Relaxed structures: P63/mmc Hf(0001) on P-3m1 SnS2(0001)

4 cells of Hf(0001) on 3 of SnS2(0001), with [2-1-10] along [1-100]; the film is strained by −0.3% and −0.3% in the plane and +0.1% along its normal. The learned potential PET-MAD placed the film on the substrate, for up to three pairs of terminations. DFT then relaxed up to 6 Å on each side of the interface, with the rest of the substrate held and the rest of the film rigid, and the same atoms of each slab alone.

The interface (Hf20S24Sn12), relaxed in r2SCAN+rVV10:
56
Lattice="0 6.3461 0 -5.4959 -3.1731 0 0 0 48" pbc="T T F"
S -3.662 -2.113 6.899
S -5.494 1.06 6.899
S -1.83 1.06 6.899
Sn -5.494 -3.17 8.364
Sn -3.662 0.003 8.364
Sn -1.83 3.176 8.364
S -1.832 -1.055 9.827
S -3.664 2.118 9.827
S 0 2.118 9.827
S -3.664 -2.115 12.824
S -1.832 1.058 12.824
S 0 4.231 12.824
Sn -3.664 0 14.288
Sn 0 0 14.288
Sn -1.832 3.173 14.288
S -1.832 -1.058 15.752
S -3.664 2.115 15.752
S 0 2.115 15.752
S -3.664 -2.115 18.752
S -1.832 1.058 18.752
S 0 4.231 18.752
Sn -3.664 0 20.216
Sn 0 0 20.216
Sn -1.832 3.173 20.216
S -1.832 -1.058 21.68
S -3.664 2.115 21.68
S 0 2.115 21.68
S -1.834 1.062 24.524
S -3.665 -2.109 24.758
S 0 4.236 24.76
Sn -3.572 0.058 26.144
Sn -0.092 0.06 26.142
Sn -1.834 3.071 26.141
S -4.637 -0.617 29.427
S -4.506 2.629 29.425
S -1.886 4.293 29.427
Hf -0.01 4.22 31.014
Hf -5.479 -2.152 31.148
Hf -2.794 -0.552 31.149
Hf -2.751 2.669 31.146
Hf -3.682 1.053 33.6
Hf -0.918 2.634 33.599
Hf -3.675 4.215 33.641
Hf -0.928 5.796 33.602
Hf -2.757 -0.539 36.139
Hf -0.009 1.048 36.139
Hf -2.757 2.634 36.139
Hf -0.009 4.221 36.139
Hf -3.675 1.041 38.704
Hf -0.927 2.628 38.704
Hf -3.675 4.214 38.704
Hf -0.927 5.801 38.704
Hf -2.763 -0.553 41.128
Hf -0.015 1.034 41.128
Hf -2.763 2.62 41.128
Hf -0.015 4.207 41.128

The strained slab of P63/mmc Hf(0001) alone (Hf20), relaxed in r2SCAN+rVV10:
20
Lattice="0 6.3461 0 -5.4959 -3.1731 0 0 0 23.04" pbc="T T F"
Hf -2.751 -0.53 6.58
Hf -0.004 1.057 6.58
Hf -2.751 2.643 6.581
Hf -0.004 4.23 6.581
Hf -3.672 1.048 8.944
Hf -0.925 2.635 8.944
Hf -3.673 4.221 8.944
Hf -0.924 5.808 8.944
Hf -2.755 -0.536 11.519
Hf -0.007 1.051 11.519
Hf -2.755 2.637 11.519
Hf -0.007 4.224 11.519
Hf -3.673 1.044 14.084
Hf -0.925 2.63 14.084
Hf -3.673 4.217 14.084
Hf -0.925 5.803 14.084
Hf -2.76 -0.55 16.509
Hf -0.012 1.036 16.509
Hf -2.76 2.623 16.509
Hf -0.012 4.21 16.509
